Relaxed structures from a DFT study of these cases:
- Mo(CO)6 adsorbed on a full inhibitor layer of CF3COOH (bound by CF3COOH + OH* → C2O2F3* + H2O; 3.6 per nm²) on amorphous Al2O3 with 7.2 OH per nm²
- the reaction [C2F3O2]* + Mo(CO)6 → [C2F3O2]Mo(CO)5* + CO at a full inhibitor layer of CF3COOH (bound by CF3COOH + OH* → C2O2F3* + H2O; 3.6 per nm²) on amorphous Al2O3 with 7.2 OH per nm²
- Mo(CO)6 adsorbed on a full inhibitor layer of CF3COOH (bound by CF3COOH + OH* → C2O2F3* + H2O; 3.6 per nm²), less one molecule per cell, on amorphous Al2O3 with 7.2 OH per nm²
- the reaction [C2F3O2]* + Mo(CO)6 → [C2F3O2]Mo(CO)5* + CO at a full inhibitor layer of CF3COOH (bound by CF3COOH + OH* → C2O2F3* + H2O; 3.6 per nm²), less one molecule per cell, on amorphous Al2O3 with 7.2 OH per nm²
- the reaction Mo(CO)6 → Mo(CO)5* + CO at a full inhibitor layer of CF3COOH (bound by CF3COOH + OH* → C2O2F3* + H2O; 3.6 per nm²), less one molecule per cell, on amorphous Al2O3 with 7.2 OH per nm²

They can include metastable forms and reference structures, such as a clean host or a free molecule. Learned potentials proposed many of the starting structures, and made any amorphous part.

A slab (Al36C8F12H10O65), relaxed in r2SCAN+rVV10 with the first 52 atoms held:
131
Lattice="10.3634 0 0 -0.0736 10.699 0 0 0 27.5" pbc="T T F"
H 0.559 4.656 6
H 9.607 0.713 6.199
H 5.632 10.403 6.731
O 0.467 5.129 6.829
O 9.748 10.666 6.761
H 9.216 6.821 7.071
O 5.081 10.394 7.52
H 5.85 3.325 7.611
H 1.074 0.032 7.696
O 8.667 6.339 7.703
O 9.895 2.857 7.856
O 7.309 9.059 7.923
O 7.394 1.112 8.008
O 5.21 2.731 8.013
O 2.407 3.369 8.13
Al 9.449 4.684 8.081
Al 1.776 5.05 8.104
O 2.843 6.349 8.106
Al 8.641 10.293 8.097
O 1.708 0.529 8.281
Al 1.059 2.227 8.485
Al 5.694 1.061 8.626
O 7.882 4.029 8.639
O 9.609 8.793 8.656
Al 8.473 2.212 8.85
Al 5.698 9.097 8.78
Al 8.071 7.672 8.858
O 3.776 9.044 9.201
Al 3.864 3.176 9.336
O 0.419 4.942 9.326
O 9.387 0.712 9.424
Al 3.141 7.388 9.432
O 4.031 1.361 9.509
O 6.329 7.542 9.528
Al 2.936 10.63 9.5
O 5.972 10.427 9.972
Al 6.879 4.149 10.114
O 0.801 2.328 10.245
O 5.134 4.168 10.174
Al 10.305 8.272 10.16
O 1.593 7.613 10.329
O 9.011 7.104 10.36
O 7.605 2.534 10.503
O 2.728 4.054 10.619
Al 0.226 0.58 10.739
O 4.096 6.629 10.674
Al 0.954 4.024 10.781
O 1.936 10.629 10.955
O 7.274 5.504 11.122
Al 5.875 6.843 11.183
O 9.971 9.604 11.252
Al 4.009 4.947 11.604
Al 5.908 10.122 11.637
Al 8.882 5.929 11.694
O 10.064 4.564 11.942
Al 8.041 1.813 12.11
Al 1.99 7.284 12.077
O 6.395 8.441 12.169
O 9.757 1.275 12.283
O 4.395 10.527 12.47
O 6.895 0.549 12.588
O 2.472 5.658 12.557
O 5.242 5.973 12.618
O 0.297 7.483 12.707
Al 2.549 10.412 12.692
O 4.492 3.607 12.795
Al 10.077 9.176 12.901
O 2.764 8.54 13.042
O 2.304 1.463 13.215
O 7.611 3.141 13.159
O 8.637 5.97 13.491
O 0.885 10.216 13.577
Al 3.502 2.549 13.769
Al 6.013 3.356 13.773
Al 9.707 4.373 13.789
Al 7.086 8.487 13.837
Al 0.448 1.208 13.873
Al 5.314 0.228 14.016
O 8.828 8.674 14.006
Al 2.274 5.414 14.295
Al 5.164 6.144 14.325
O 0.198 2.908 14.362
O 5.065 1.912 14.469
O 0.572 5.523 14.525
Al 10.01 7.073 14.472
H 1.618 3.364 14.79
O 2.583 3.72 14.776
O 3.524 6.571 14.837
O 6.523 7.144 14.792
O 6.524 9.919 14.755
O 3.713 10.096 14.84
O 6.066 4.718 14.916
Al 2.863 8.373 14.879
O 9.097 1.012 15.11
Al 7.669 5.655 15.091
O 8.695 4.213 15.323
O 1.092 7.985 15.294
O 1.424 0.964 15.712
H 3.533 10.478 15.714
Al 7.843 10.606 15.73
Al 9.341 2.659 15.826
O 8.9 6.747 15.922
H 1.156 7.621 16.214
H 8.596 7.553 16.371
O 3.403 8.437 16.651
O 6.81 0.86 16.839
C 1.237 1.564 16.783
O 8.395 9.318 16.851
O 0.348 2.419 17.045
O 8.099 2.639 17.253
F 3.425 0.918 17.406
C 7.129 1.905 17.476
O 2.106 6.834 17.539
C 3.126 7.499 17.488
F 5.25 6.527 17.714
C 2.203 1.184 17.927
F 5.182 3.07 18.035
C 8.793 9.666 18.055
O 9.082 0.092 18.43
C 4.307 7.19 18.437
F 1.771 0.065 18.52
C 6.165 2.343 18.598
F 10.142 7.829 18.624
F 2.333 2.137 18.83
F 7.997 7.565 18.841
F 4.873 8.303 18.911
C 9.001 8.445 18.978
F 5.625 1.292 19.206
F 6.785 3.096 19.494
F 3.955 6.419 19.453
F 9.084 8.804 20.247

A slab (Al36C8F12H10O65), relaxed in r2SCAN+rVV10 with the first 52 atoms held:
131
Lattice="10.3634 0 0 -0.0736 10.699 0 0 0 27.5" pbc="T T F"
H 0.559 4.656 6
H 9.607 0.713 6.199
H 5.632 10.403 6.731
O 0.467 5.129 6.829
O 9.748 10.666 6.761
H 9.216 6.821 7.071
O 5.081 10.394 7.52
H 5.85 3.325 7.611
H 1.074 0.032 7.696
O 8.667 6.339 7.703
O 9.895 2.857 7.856
O 7.309 9.059 7.923
O 7.394 1.112 8.008
O 5.21 2.731 8.013
O 2.407 3.369 8.13
Al 9.449 4.684 8.081
Al 1.776 5.05 8.104
O 2.843 6.349 8.106
Al 8.641 10.293 8.097
O 1.708 0.529 8.281
Al 1.059 2.227 8.485
Al 5.694 1.061 8.626
O 7.882 4.029 8.639
O 9.609 8.793 8.656
Al 8.473 2.212 8.85
Al 5.698 9.097 8.78
Al 8.071 7.672 8.858
O 3.776 9.044 9.201
Al 3.864 3.176 9.336
O 0.419 4.942 9.326
O 9.387 0.712 9.424
Al 3.141 7.388 9.432
O 4.031 1.361 9.509
O 6.329 7.542 9.528
Al 2.936 10.63 9.5
O 5.972 10.427 9.972
Al 6.879 4.149 10.114
O 0.801 2.328 10.245
O 5.134 4.168 10.174
Al 10.305 8.272 10.16
O 1.593 7.613 10.329
O 9.011 7.104 10.36
O 7.605 2.534 10.503
O 2.728 4.054 10.619
Al 0.226 0.58 10.739
O 4.096 6.629 10.674
Al 0.954 4.024 10.781
O 1.936 10.629 10.955
O 7.274 5.504 11.122
Al 5.875 6.843 11.183
O 9.971 9.604 11.252
Al 4.009 4.947 11.604
Al 5.907 10.122 11.637
Al 8.882 5.93 11.694
O 10.063 4.564 11.942
Al 8.041 1.813 12.11
Al 1.989 7.284 12.077
O 6.394 8.442 12.169
O 9.756 1.275 12.283
O 4.394 10.527 12.471
O 6.894 0.55 12.588
O 2.471 5.656 12.556
O 5.242 5.972 12.618
O 0.296 7.482 12.706
Al 2.548 10.412 12.693
O 4.491 3.607 12.796
Al 10.075 9.175 12.901
O 2.764 8.539 13.041
O 2.304 1.462 13.219
O 7.612 3.142 13.158
O 8.636 5.97 13.491
O 0.884 10.215 13.575
Al 3.501 2.55 13.772
Al 6.013 3.356 13.772
Al 9.705 4.372 13.788
Al 7.085 8.487 13.837
Al 0.448 1.207 13.874
Al 5.311 0.228 14.016
O 8.827 8.672 14.005
Al 2.272 5.413 14.294
Al 5.164 6.142 14.324
O 0.197 2.907 14.364
O 5.064 1.912 14.469
O 0.57 5.523 14.525
Al 10.009 7.073 14.471
H 1.619 3.363 14.795
O 2.582 3.72 14.779
O 3.523 6.569 14.833
O 6.522 7.144 14.792
O 6.521 9.918 14.755
O 3.71 10.096 14.841
O 6.066 4.717 14.916
Al 2.863 8.371 14.878
O 9.089 1.013 15.109
Al 7.669 5.656 15.091
O 8.694 4.215 15.323
O 1.092 7.985 15.294
O 1.412 0.953 15.715
H 3.528 10.478 15.715
Al 7.834 10.612 15.732
Al 9.339 2.66 15.824
O 8.899 6.748 15.923
H 1.157 7.619 16.212
H 8.594 7.553 16.374
O 3.409 8.424 16.65
O 6.794 0.871 16.828
C 1.216 1.541 16.791
O 8.388 9.321 16.852
O 0.336 2.407 17.049
O 8.085 2.649 17.243
F 3.385 0.863 17.446
C 7.102 1.928 17.45
O 2.116 6.808 17.52
C 3.137 7.472 17.472
F 5.236 6.44 17.666
C 2.154 1.124 17.946
F 5.11 3.063 17.898
C 8.805 9.688 18.042
O 9.083 0.123 18.399
C 4.324 7.134 18.402
C 6.1 2.4 18.525
F 1.629 10.692 18.501
F 10.198 7.883 18.608
F 2.269 2.052 18.877
F 8.064 7.588 18.882
F 4.931 8.23 18.862
C 9.055 8.486 18.978
F 5.577 1.367 19.179
F 6.674 3.22 19.391
F 3.967 6.377 19.428
F 9.165 8.872 20.239

A slab (Al36C14F12H10MoO71), relaxed in r2SCAN+rVV10 with the first 52 atoms held:
144
Lattice="10.3634 0 0 -0.0736 10.699 0 0 0 30" pbc="T T F"
H 0.559 4.656 6
H 9.607 0.713 6.199
H 5.632 10.403 6.731
O 0.467 5.129 6.829
O 9.748 10.666 6.761
H 9.216 6.821 7.071
O 5.081 10.394 7.52
H 5.85 3.325 7.611
H 1.074 0.032 7.696
O 8.667 6.339 7.703
O 9.895 2.857 7.856
O 7.309 9.059 7.923
O 7.394 1.112 8.008
O 5.21 2.731 8.013
O 2.407 3.369 8.13
Al 9.449 4.684 8.081
Al 1.776 5.05 8.104
O 2.843 6.349 8.106
Al 8.641 10.293 8.097
O 1.708 0.529 8.281
Al 1.059 2.227 8.485
Al 5.694 1.061 8.626
O 7.882 4.029 8.639
O 9.609 8.793 8.656
Al 8.473 2.212 8.85
Al 5.698 9.097 8.78
Al 8.071 7.672 8.858
O 3.776 9.044 9.201
Al 3.864 3.176 9.336
O 0.419 4.942 9.326
O 9.387 0.712 9.424
Al 3.141 7.388 9.432
O 4.031 1.361 9.509
O 6.329 7.542 9.528
Al 2.936 10.63 9.5
O 5.972 10.427 9.972
Al 6.879 4.149 10.114
O 0.801 2.328 10.245
O 5.134 4.168 10.174
Al 10.305 8.272 10.16
O 1.593 7.613 10.329
O 9.011 7.104 10.36
O 7.605 2.534 10.503
O 2.728 4.054 10.619
Al 0.226 0.58 10.739
O 4.096 6.629 10.674
Al 0.954 4.024 10.781
O 1.936 10.629 10.955
O 7.274 5.504 11.122
Al 5.875 6.843 11.183
O 9.971 9.604 11.252
Al 4.009 4.947 11.604
Al 5.911 10.121 11.635
Al 8.88 5.928 11.696
O 10.068 4.568 11.948
Al 8.041 1.817 12.113
Al 1.992 7.288 12.075
O 6.397 8.442 12.17
O 9.756 1.283 12.28
O 4.397 10.521 12.463
O 6.892 0.551 12.591
O 2.475 5.664 12.554
O 5.237 5.98 12.621
O 0.304 7.487 12.718
Al 2.552 10.414 12.697
O 4.502 3.611 12.792
Al 10.074 9.18 12.901
O 2.767 8.53 13.053
O 2.308 1.471 13.196
O 7.616 3.148 13.16
O 8.634 5.97 13.496
O 0.885 10.225 13.555
Al 3.504 2.553 13.762
Al 6.017 3.355 13.778
Al 9.701 4.375 13.798
Al 7.081 8.489 13.841
Al 0.459 1.219 13.861
Al 5.315 0.231 14.007
O 8.824 8.669 13.999
Al 2.269 5.414 14.286
Al 5.16 6.139 14.327
O 0.193 2.912 14.375
O 5.065 1.912 14.464
O 0.571 5.539 14.536
Al 9.998 7.077 14.469
O 2.569 3.725 14.735
H 1.609 3.361 14.776
O 6.513 7.147 14.797
O 6.517 9.92 14.763
O 3.691 10.112 14.818
O 6.064 4.719 14.919
O 3.516 6.566 14.86
Al 2.874 8.365 14.885
O 9.075 1.019 15.11
Al 7.665 5.655 15.106
O 8.696 4.218 15.334
O 1.086 8.033 15.298
O 1.419 0.928 15.655
H 3.498 10.511 15.682
Al 7.823 10.622 15.745
Al 9.336 2.659 15.841
O 8.894 6.762 15.921
H 0.993 7.994 16.262
H 8.589 7.571 16.364
O 3.425 8.476 16.638
C 1.166 1.397 16.778
O 8.475 9.348 16.834
O 6.801 0.84 16.89
O 0.327 2.29 17.068
O 8.104 2.617 17.259
O 3.494 3.254 17.405
C 7.174 1.854 17.549
F 3.219 0.522 17.58
F 5.601 6.48 17.641
C 3.582 7.682 17.621
F 5.773 8.648 17.691
C 1.928 0.697 17.924
O 2.722 6.968 18.117
C 5.045 7.619 18.133
C 8.848 9.674 18.053
F 1.323 10.164 18.067
C 3.069 3.984 18.19
F -0.036 7.852 18.294
O 9.742 4.825 18.411
O 8.983 0.087 18.509
C 6.416 2.21 18.847
F 6.035 3.49 18.792
C 0.445 5.037 18.778
F 8.264 7.534 18.901
C 9.254 8.437 18.88
F 5.342 1.444 19.018
F 1.865 1.328 19.075
F 5.138 7.581 19.455
Mo 2.318 5.251 19.568
F 7.23 2.052 19.886
F 9.577 8.756 20.116
C 4.115 5.23 20.549
C 3.335 9.701 20.522
C 1.861 3.753 20.745
C 1.593 6.553 20.999
O 5.064 5.1 21.175
O 1.599 2.882 21.452
O 3.513 9.901 21.614
O 1.203 7.232 21.83

A slab (Al36C13F12H10MoO70), relaxed in r2SCAN+rVV10 with the first 52 atoms held:
142
Lattice="10.3634 0 0 -0.0736 10.699 0 0 0 30" pbc="T T F"
H 0.559 4.656 6
H 9.607 0.713 6.199
H 5.632 10.403 6.731
O 0.467 5.129 6.829
O 9.748 10.666 6.761
H 9.216 6.821 7.071
O 5.081 10.394 7.52
H 5.85 3.325 7.611
H 1.074 0.032 7.696
O 8.667 6.339 7.703
O 9.895 2.857 7.856
O 7.309 9.059 7.923
O 7.394 1.112 8.008
O 5.21 2.731 8.013
O 2.407 3.369 8.13
Al 9.449 4.684 8.081
Al 1.776 5.05 8.104
O 2.843 6.349 8.106
Al 8.641 10.293 8.097
O 1.708 0.529 8.281
Al 1.059 2.227 8.485
Al 5.694 1.061 8.626
O 7.882 4.029 8.639
O 9.609 8.793 8.656
Al 8.473 2.212 8.85
Al 5.698 9.097 8.78
Al 8.071 7.672 8.858
O 3.776 9.044 9.201
Al 3.864 3.176 9.336
O 0.419 4.942 9.326
O 9.387 0.712 9.424
Al 3.141 7.388 9.432
O 4.031 1.361 9.509
O 6.329 7.542 9.528
Al 2.936 10.63 9.5
O 5.972 10.427 9.972
Al 6.879 4.149 10.114
O 0.801 2.328 10.245
O 5.134 4.168 10.174
Al 10.305 8.272 10.16
O 1.593 7.613 10.329
O 9.011 7.104 10.36
O 7.605 2.534 10.503
O 2.728 4.054 10.619
Al 0.226 0.58 10.739
O 4.096 6.629 10.674
Al 0.954 4.024 10.781
O 1.936 10.629 10.955
O 7.274 5.504 11.122
Al 5.875 6.843 11.183
O 9.971 9.604 11.252
Al 4.009 4.947 11.604
Al 5.915 10.117 11.633
Al 8.88 5.928 11.697
O 10.068 4.567 11.949
Al 8.039 1.817 12.114
Al 1.988 7.284 12.072
O 6.398 8.44 12.174
O 9.755 1.282 12.282
O 4.399 10.524 12.448
O 6.893 0.55 12.592
O 2.473 5.662 12.554
O 5.239 5.981 12.621
O 0.302 7.487 12.719
Al 2.556 10.415 12.702
O 4.5 3.613 12.791
Al 10.071 9.181 12.901
O 2.767 8.528 13.042
O 2.302 1.475 13.195
O 7.612 3.148 13.16
O 8.632 5.969 13.497
O 0.884 10.222 13.559
Al 3.5 2.557 13.758
Al 6.015 3.358 13.778
Al 9.702 4.373 13.8
Al 7.077 8.49 13.849
Al 0.457 1.217 13.863
Al 5.312 0.238 13.994
O 8.821 8.667 13.999
Al 2.267 5.416 14.287
Al 5.159 6.141 14.326
O 0.193 2.908 14.381
O 5.061 1.915 14.459
O 0.569 5.538 14.536
Al 9.996 7.077 14.468
O 2.568 3.726 14.735
H 1.608 3.361 14.778
O 6.51 7.148 14.809
O 6.502 9.922 14.764
O 3.655 10.139 14.774
O 6.062 4.72 14.921
O 3.515 6.57 14.857
Al 2.87 8.37 14.869
O 9.069 1.018 15.116
Al 7.666 5.653 15.106
O 8.695 4.215 15.334
O 1.09 8.026 15.302
H 3.427 10.559 15.619
O 1.42 0.916 15.669
Al 9.337 2.656 15.847
Al 7.805 10.63 15.75
O 8.894 6.761 15.921
H 1.015 7.934 16.265
H 8.585 7.568 16.365
O 3.477 8.519 16.596
C 1.17 1.394 16.79
O 8.434 9.34 16.835
O 6.792 0.858 16.892
O 0.331 2.288 17.074
O 8.107 2.625 17.263
O 3.531 3.274 17.388
F 3.239 0.544 17.58
C 7.173 1.868 17.553
C 3.553 7.763 17.616
C 1.952 0.72 17.942
F 5.665 8.858 17.901
O 2.686 6.992 18.01
C 8.843 9.683 18.037
F 5.589 6.7 18.11
F 1.367 10.181 18.125
C 3.086 4.016 18.152
C 4.915 7.846 18.348
F -0.041 7.872 18.31
O 9.744 4.831 18.388
O 9.017 0.106 18.461
C 0.449 5.044 18.748
F 6.057 3.509 18.812
C 6.423 2.223 18.856
F 8.257 7.553 18.91
C 9.242 8.459 18.884
F 5.344 1.469 19.028
F 1.904 1.372 19.079
Mo 2.327 5.296 19.51
F 4.764 7.99 19.661
F 7.243 2.049 19.888
F 9.556 8.797 20.117
C 4.139 5.331 20.463
C 1.901 3.82 20.726
C 1.623 6.624 20.93
O 5.107 5.252 21.067
O 1.65 2.963 21.452
O 1.255 7.318 21.757

A slab (Al36C12F9H11MoO70), relaxed in r2SCAN+rVV10 with the first 52 atoms held:
139
Lattice="10.3634 0 0 -0.0736 10.699 0 0 0 30" pbc="T T F"
H 0.559 4.656 6
H 9.607 0.713 6.199
H 5.632 10.403 6.731
O 0.467 5.129 6.829
O 9.748 10.666 6.761
H 9.216 6.821 7.071
O 5.081 10.394 7.52
H 5.85 3.325 7.611
H 1.074 0.032 7.696
O 8.667 6.339 7.703
O 9.895 2.857 7.856
O 7.309 9.059 7.923
O 7.394 1.112 8.008
O 5.21 2.731 8.013
O 2.407 3.369 8.13
Al 9.449 4.684 8.081
Al 1.776 5.05 8.104
O 2.843 6.349 8.106
Al 8.641 10.293 8.097
O 1.708 0.529 8.281
Al 1.059 2.227 8.485
Al 5.694 1.061 8.626
O 7.882 4.029 8.639
O 9.609 8.793 8.656
Al 8.473 2.212 8.85
Al 5.698 9.097 8.78
Al 8.071 7.672 8.858
O 3.776 9.044 9.201
Al 3.864 3.176 9.336
O 0.419 4.942 9.326
O 9.387 0.712 9.424
Al 3.141 7.388 9.432
O 4.031 1.361 9.509
O 6.329 7.542 9.528
Al 2.936 10.63 9.5
O 5.972 10.427 9.972
Al 6.879 4.149 10.114
O 0.801 2.328 10.245
O 5.134 4.168 10.174
Al 10.305 8.272 10.16
O 1.593 7.613 10.329
O 9.011 7.104 10.36
O 7.605 2.534 10.503
O 2.728 4.054 10.619
Al 0.226 0.58 10.739
O 4.096 6.629 10.674
Al 0.954 4.024 10.781
O 1.936 10.629 10.955
O 7.274 5.504 11.122
Al 5.875 6.843 11.183
O 9.971 9.604 11.252
Al 4.009 4.947 11.604
Al 5.892 10.122 11.639
Al 8.886 5.937 11.703
O 10.055 4.556 11.936
Al 8.038 1.812 12.109
Al 1.997 7.275 12.068
O 6.374 8.44 12.17
O 9.752 1.283 12.272
O 4.39 10.525 12.504
O 6.872 0.564 12.588
O 2.493 5.657 12.568
O 5.237 5.977 12.623
O 0.287 7.446 12.651
Al 2.543 10.412 12.681
O 4.508 3.593 12.795
Al 10.103 9.151 12.895
O 2.75 8.541 13.04
O 2.317 1.454 13.241
O 7.645 3.134 13.187
O 8.616 5.949 13.504
O 0.881 10.235 13.563
Al 3.523 2.538 13.781
Al 6.031 3.357 13.78
Al 9.664 4.362 13.785
Al 7.085 8.461 13.832
Al 0.428 1.212 13.851
O 8.821 8.643 13.938
Al 5.366 0.215 14.029
Al 2.27 5.41 14.302
Al 5.164 6.141 14.33
O 0.18 2.901 14.361
Al 9.989 7.039 14.417
O 5.085 1.9 14.489
O 0.567 5.505 14.491
H 1.629 3.36 14.789
O 2.59 3.714 14.78
O 6.511 7.144 14.825
O 6.582 9.906 14.756
O 6.057 4.712 14.918
O 3.516 6.583 14.871
Al 2.836 8.343 14.887
O 3.827 9.98 14.919
O 9.117 0.984 15.11
Al 7.655 5.67 15.217
O 1.037 8.033 15.151
O 8.699 4.22 15.367
Al 7.949 10.481 15.75
O 1.467 0.995 15.787
Al 9.317 2.638 15.796
H 3.722 10.309 15.824
O 8.951 6.798 15.898
H 0.828 8.298 16.084
H 8.705 7.665 16.314
C 1.226 1.613 16.828
O 3.098 8.429 16.767
O 8.586 9.244 16.774
O 6.891 0.703 16.91
O 0.289 2.438 17.052
O 8.064 2.577 17.241
O 1.295 5.524 17.409
H 9.33 9.391 17.363
C 7.118 1.804 17.466
O 7.148 5.536 17.468
F 3.246 0.707 17.688
C 2.275 8.493 17.735
O 1.057 8.655 17.683
F 5.105 2.929 17.812
C 2.131 1.365 18.052
C 0.476 5.578 18.204
C 7.962 5.542 18.291
C 6.062 2.275 18.489
F 2.483 2.511 18.633
F 1.489 0.615 18.953
F 5.518 1.253 19.137
C 2.941 8.294 19.119
F 3.363 7.02 19.229
F 3.998 9.096 19.275
F 6.585 3.115 19.384
Mo 9.412 5.614 19.69
C 9.277 7.672 19.706
C 9.514 3.565 19.83
O 9.162 8.804 19.777
O 9.552 2.433 19.962
F 2.082 8.529 20.112
C 0.587 5.759 21.074
C 7.993 5.556 21.178
O 1.444 5.848 21.818
O 7.195 5.499 21.989

A slab (Al36C12F9H11MoO70), relaxed in r2SCAN+rVV10 with the first 52 atoms held:
139
Lattice="10.3634 0 0 -0.0736 10.699 0 0 0 30" pbc="T T F"
H 0.559 4.656 6
H 9.607 0.713 6.199
H 5.632 10.403 6.731
O 0.467 5.129 6.829
O 9.748 10.666 6.761
H 9.216 6.821 7.071
O 5.081 10.394 7.52
H 5.85 3.325 7.611
H 1.074 0.032 7.696
O 8.667 6.339 7.703
O 9.895 2.857 7.856
O 7.309 9.059 7.923
O 7.394 1.112 8.008
O 5.21 2.731 8.013
O 2.407 3.369 8.13
Al 9.449 4.684 8.081
Al 1.776 5.05 8.104
O 2.843 6.349 8.106
Al 8.641 10.293 8.097
O 1.708 0.529 8.281
Al 1.059 2.227 8.485
Al 5.694 1.061 8.626
O 7.882 4.029 8.639
O 9.609 8.793 8.656
Al 8.473 2.212 8.85
Al 5.698 9.097 8.78
Al 8.071 7.672 8.858
O 3.776 9.044 9.201
Al 3.864 3.176 9.336
O 0.419 4.942 9.326
O 9.387 0.712 9.424
Al 3.141 7.388 9.432
O 4.031 1.361 9.509
O 6.329 7.542 9.528
Al 2.936 10.63 9.5
O 5.972 10.427 9.972
Al 6.879 4.149 10.114
O 0.801 2.328 10.245
O 5.134 4.168 10.174
Al 10.305 8.272 10.16
O 1.593 7.613 10.329
O 9.011 7.104 10.36
O 7.605 2.534 10.503
O 2.728 4.054 10.619
Al 0.226 0.58 10.739
O 4.096 6.629 10.674
Al 0.954 4.024 10.781
O 1.936 10.629 10.955
O 7.274 5.504 11.122
Al 5.875 6.843 11.183
O 9.971 9.604 11.252
Al 4.009 4.947 11.604
Al 5.893 10.123 11.639
Al 8.886 5.937 11.705
O 10.053 4.555 11.936
Al 8.039 1.815 12.109
Al 1.995 7.273 12.067
O 6.374 8.443 12.176
O 9.75 1.282 12.274
O 4.391 10.528 12.5
O 6.87 0.567 12.591
O 2.493 5.656 12.568
O 5.236 5.98 12.625
O 0.284 7.44 12.649
Al 2.546 10.413 12.677
O 4.516 3.594 12.792
Al 10.106 9.148 12.894
O 2.748 8.54 13.036
O 2.318 1.457 13.224
O 7.65 3.14 13.187
O 8.611 5.941 13.509
O 0.883 10.235 13.559
Al 3.524 2.538 13.77
Al 6.034 3.358 13.783
Al 9.652 4.356 13.786
Al 7.084 8.467 13.84
Al 0.431 1.212 13.854
O 8.821 8.639 13.934
Al 5.375 0.22 14.022
Al 2.266 5.41 14.302
Al 5.163 6.145 14.331
O 0.185 2.906 14.356
Al 9.986 7.036 14.418
O 5.084 1.902 14.488
O 0.562 5.504 14.493
H 1.618 3.361 14.757
O 2.585 3.712 14.766
O 6.509 7.148 14.83
O 6.592 9.92 14.768
O 6.055 4.715 14.921
O 3.512 6.585 14.871
Al 2.837 8.344 14.882
O 3.84 9.971 14.907
O 9.136 0.992 15.123
O 1.031 8.04 15.147
Al 7.655 5.666 15.22
O 8.692 4.207 15.382
O 1.492 1.009 15.734
Al 9.346 2.642 15.82
H 3.74 10.303 15.811
Al 7.968 10.484 15.752
O 8.947 6.793 15.898
H 0.81 8.393 16.043
H 8.709 7.665 16.313
C 1.324 1.675 16.761
O 3.086 8.443 16.764
O 8.629 9.238 16.751
O 6.983 0.681 16.992
O 0.378 2.476 17.028
O 8.184 2.534 17.342
H 9.398 9.393 17.307
O 1.302 5.696 17.407
F 3.363 0.713 17.503
O 7.163 5.526 17.496
O 1.068 8.917 17.638
C 7.323 1.693 17.652
C 2.267 8.647 17.715
C 2.391 1.571 17.869
F 2.95 2.765 18.081
C 0.49 5.751 18.209
C 7.982 5.589 18.311
F 1.867 1.133 19.011
F 5.379 1.453 19.005
C 6.646 1.849 19.034
C 2.906 8.485 19.117
F 4.03 9.198 19.229
F 3.214 7.189 19.318
F 6.689 3.113 19.461
Mo 9.435 5.764 19.702
C 9.217 7.815 19.694
O 9.086 8.945 19.761
F 7.311 1.081 19.906
C 9.674 3.731 19.884
O 9.823 2.612 20.043
F 2.067 8.862 20.082
C 0.592 6.02 21.091
C 8.019 5.653 21.19
O 1.428 6.167 21.849
O 7.222 5.563 21.999
